Relaxed structures from a DFT study of a stack of amorphous Al2O3 between TiN(001) electrodes with 5.2 more O per nm²

They can include metastable forms and reference structures, such as a clean host or a free molecule. Learned potentials proposed many of the starting structures, and made any amorphous part.

A periodic cell (Al68N65O114Ti65), relaxed in r2SCAN:
312
Lattice="10.79 0 0 0 10.79 0 0.1492 -0.0123 27.499" pbc="T T T"
Ti 8.819 4.154 0.008
N 0.967 0.539 0.133
N 5.146 1.317 0.148
N 9.305 2.176 0.129
N 2.663 2.978 0.144
N 6.798 3.82 0.136
N 0.166 4.608 0.106
Ti 2.307 5.027 0.071
N 4.319 5.462 0.095
N 8.477 6.349 0.114
Ti 10.616 6.846 0.086
Ti 8.058 8.482 0.063
N 7.623 10.46 0.14
N 1.831 7.155 0.236
N 5.938 7.953 0.19
N 10.115 8.84 0.181
N 3.489 9.613 0.202
N 8.871 4.233 2.134
N 9.704 0.101 2.199
Ti 0.976 0.535 2.229
N 3.068 0.915 2.208
Ti 5.142 1.342 2.208
N 7.212 1.747 2.198
Ti 9.296 2.136 2.214
N 0.581 2.575 2.183
Ti 2.683 2.97 2.226
N 4.727 3.398 2.227
Ti 6.77 3.795 2.214
Ti 0.17 4.604 2.198
N 2.243 5.056 2.186
Ti 4.328 5.463 2.241
N 6.383 5.894 2.162
Ti 8.445 6.32 2.196
N 10.539 6.733 2.188
N 3.897 7.551 2.225
Ti 5.923 7.975 2.221
N 8.038 8.4 2.177
N 1.409 9.236 2.222
Ti 3.485 9.639 2.236
N 5.553 10.05 2.207
Ti 7.624 10.487 2.232
Ti 1.861 7.159 2.256
Ti 10.127 8.861 2.258
Ti 9.705 0.095 4.333
N 0.989 0.503 4.33
N 5.144 1.329 4.327
Ti 7.216 1.747 4.343
N 9.291 2.161 4.321
Ti 0.578 2.579 4.349
N 2.652 2.989 4.33
N 6.798 3.82 4.328
Ti 8.875 4.242 4.314
N 0.161 4.653 4.319
Ti 2.233 5.065 4.315
N 4.311 5.477 4.347
Ti 6.387 5.888 4.32
N 8.46 6.314 4.317
Ti 10.532 6.727 4.299
N 1.819 7.142 4.35
N 5.969 7.97 4.333
Ti 8.045 8.389 4.304
Ti 1.401 9.217 4.337
N 3.479 9.629 4.338
Ti 5.556 10.047 4.346
N 7.632 10.465 4.335
Ti 3.071 0.911 4.352
Ti 4.73 3.401 4.364
Ti 3.891 7.556 4.369
N 10.119 8.808 4.35
Ti 0.983 0.481 6.439
Ti 5.146 1.311 6.427
Ti 9.308 2.14 6.434
Ti 2.639 2.988 6.431
Ti 6.809 3.827 6.45
Ti 0.153 4.678 6.424
Ti 8.484 6.349 6.425
N 10.523 6.733 6.448
Ti 5.996 7.979 6.427
Ti 3.474 9.622 6.43
Ti 7.653 10.445 6.434
N 9.71 0.083 6.464
N 3.064 0.909 6.486
N 7.224 1.738 6.476
N 0.576 2.583 6.488
N 4.723 3.401 6.495
N 8.881 4.243 6.477
N 2.224 5.067 6.483
Ti 4.298 5.487 6.467
N 6.393 5.9 6.476
Ti 1.774 7.144 6.46
N 3.895 7.555 6.5
N 8.048 8.392 6.479
Ti 10.108 8.803 6.469
N 1.397 9.213 6.474
N 5.561 10.04 6.475
N 1.025 0.504 8.494
N 5.132 1.319 8.492
N 9.312 2.164 8.481
N 2.648 2.973 8.51
N 6.815 3.811 8.496
N 4.313 5.491 8.523
N 8.445 6.343 8.508
N 1.784 7.13 8.488
N 5.997 7.969 8.511
N 10.09 8.805 8.539
N 3.483 9.618 8.502
N 7.643 10.459 8.543
N 0.137 4.682 8.564
Ti 3.059 0.877 8.699
Ti 7.237 1.69 8.68
Ti 0.602 2.568 8.692
Ti 4.669 3.333 8.654
Ti 8.905 4.226 8.655
Ti 6.461 5.945 8.69
Ti 3.914 7.593 8.665
Ti 2.16 5.104 8.756
Ti 1.408 9.188 8.817
Ti 5.543 10.039 8.752
Ti 9.768 0.102 8.891
Ti 8.005 8.447 8.884
Ti 10.433 6.769 8.986
O 7.178 1.937 10.47
O 4.85 3.606 10.502
O 8.647 4.136 10.548
O 2.497 5.176 10.522
O 6.288 5.595 10.496
O 3.919 7.313 10.536
O 1.572 8.989 10.521
O 5.504 9.948 10.547
O 10.012 0.174 10.567
O 3.116 0.922 10.612
O 0.576 2.628 10.598
O 10.119 6.902 10.703
Al 6.766 3.781 10.835
Al 4.407 5.527 10.765
O 7.881 8.524 10.798
Al 10.002 3.461 11.502
Al 1.976 1.909 11.638
Al 2.641 8.098 11.579
Al 4.369 0.152 11.755
Al 9.237 7.961 11.845
Al 6.832 9.639 11.944
Al 7.332 1.479 12.242
O 2.678 3.382 12.256
Al 1.91 4.998 12.298
Al 10.097 0.076 12.4
O 9.091 2.255 12.441
O 3.59 9.386 12.361
O 8.264 10.667 12.368
O 5.981 0.331 12.525
O 6.386 3.108 12.506
O 0.16 4.559 12.471
O 4.474 5.244 12.51
O 10.431 9.088 12.531
O 1.977 6.795 12.55
O 1.032 0.887 12.696
Al 4.497 3.325 12.705
O 4.015 1.492 12.95
O 6.045 8.57 13.226
O 8.61 7.77 13.518
Al 4.393 8.766 13.811
O 10.029 0.551 14.25
Al 9.294 2.461 14.199
Al 10.415 8.34 14.165
O 8.949 4.25 14.315
O 1.922 4.953 14.309
Al 4.827 5.644 14.273
Al 10.778 4.648 14.357
O 10.704 6.549 14.447
Al 1.953 6.859 14.441
O 3.833 7.182 14.388
O 1.467 8.629 14.412
Al 0.973 1.265 14.493
O 4.422 3.874 14.502
O 6.552 6.118 14.504
Al 7.116 7.958 14.523
O 0.172 2.841 14.608
Al 4.033 1.059 14.678
O 2.578 2.01 14.913
O 3.841 10.069 14.923
O 7.992 1.604 15.021
Al 2.811 3.702 15.254
Al 7.818 5.147 15.274
O 7.406 9.706 15.311
Al 8.85 10.702 15.409
O 9.871 9.082 15.689
Al 2.266 9.541 15.65
O 1.332 0.187 15.901
O 5.204 1.49 15.928
Al 6.75 2.282 15.984
O 1.526 6.839 16.214
O 6.083 7.963 16.189
O 6.959 3.983 16.272
O 8.68 6.342 16.311
Al 10.538 6.458 16.279
O 10.701 4.72 16.361
O 4.36 5.544 16.509
O 2.352 3.706 17.008
Al 6.897 9.357 16.973
Al 5.452 6.679 17.17
O 2.787 8.823 17.203
O 8.893 0.113 17.252
Al 0.615 3.64 17.511
Al 9.798 9.248 17.476
Al 1.318 0.698 17.648
O 10.807 1.97 17.565
O 6.958 1.906 17.74
O 3.28 0.874 17.817
Al 5.088 1.431 17.822
Al 1.719 7.434 17.823
Al 3.606 4.693 17.882
O 10.519 7.472 17.851
Al 8.275 6.74 17.998
O 8.142 8.515 17.951
O 0.552 9.895 18.037
O 5.659 10.2 17.992
Al 6.86 3.847 18.146
O 6.733 5.864 18.139
O 4.861 3.339 18.174
Al 4.133 9.247 18.211
Al 9.005 1.68 18.271
O 8.719 3.537 18.37
O 2.354 5.896 18.497
O 4.716 7.59 18.503
O 0.376 3.969 19.321
O 9.182 6.162 19.468
O 1.468 0.724 19.555
Al 3.199 1.023 19.615
O 1.435 7.864 19.633
O 5.025 1.268 19.746
Al 9.45 4.407 19.694
O 4.32 5.272 19.794
Al 0.938 9.794 19.788
O 3.727 9.902 19.816
O 6.618 3.789 19.905
Al 10.443 7.427 19.89
O 9.201 1.237 20.038
Al 4.85 3.364 20.139
Al 5.275 6.889 20.101
O 9.99 9.209 20.086
O 3.061 2.774 20.184
Al 2.758 6.284 20.178
Al 5.643 10.309 20.242
O 6.204 8.522 20.377
Al 1.524 3.48 20.623
Al 8.828 10.341 21.007
O 3.751 7.467 21.094
O 7.098 0.162 21.181
O 1.859 5.144 21.208
O 8.911 3.899 21.323
O 6.542 6.202 21.274
O 1.663 9.783 21.427
Al 6.902 4.388 21.533
Al 9.638 2.122 21.645
O 10.638 6.857 21.637
Al 3.385 9.172 21.614
Al 6.966 7.855 21.813
O 0.558 2.674 21.854
O 5.338 3.461 21.925
O 4.891 10.102 21.933
O 8.483 8.701 22.038
O 9.89 0.329 22.251
Al 0.93 5.766 22.534
Al 6.03 0.407 22.682
Al 0.66 10.451 22.735
Al 9.744 7.797 22.865
O 7.284 4.633 23.281
O 4.717 1.377 23.438
O 9.032 2.45 23.396
O 1.63 0.922 23.524
Al 4.498 3.325 23.536
O 2.756 3.523 23.463
O 6.411 7.742 23.512
O 0.225 8.873 23.493
O 3.036 9.433 23.476
Al 1.241 2.713 23.616
Al 9.01 4.322 23.631
O 0.137 4.572 23.61
O 2 6.72 23.571
O 9.012 6.449 23.723
O 4.684 5.287 23.798
O 7.33 10.636 23.8
Al 3.301 0.375 23.984
Al 6.282 5.954 23.966
Al 1.823 8.371 24.216
Al 8.529 1.077 24.434
Al 3.238 5.854 24.557
Al 6.953 9.053 24.63
O 0.687 2.872 25.437
O 4.871 3.313 25.404
O 9.715 0.253 25.457
O 9.196 4.522 25.521
Al 0.333 4.758 25.499
Al 8.748 6.475 25.511
O 3.777 7.286 25.512
O 7.449 1.817 25.608
O 6.904 6.017 25.617
O 8.229 8.293 25.615
O 5.671 9.715 25.613
O 3.251 0.758 25.669
O 2.136 5.087 25.697
O 1.575 9.089 25.749
O 10.627 6.552 25.753
Ti 4.888 3.36 27.11
Ti 9.856 0.1 27.211
Ti 7.332 1.716 27.331
Ti 0.749 2.511 27.267
Ti 3.987 7.536 27.254
Ti 5.65 9.995 27.347
Ti 3.236 0.903 27.377
Ti 6.478 5.902 27.464
Ti 1.56 9.255 27.461
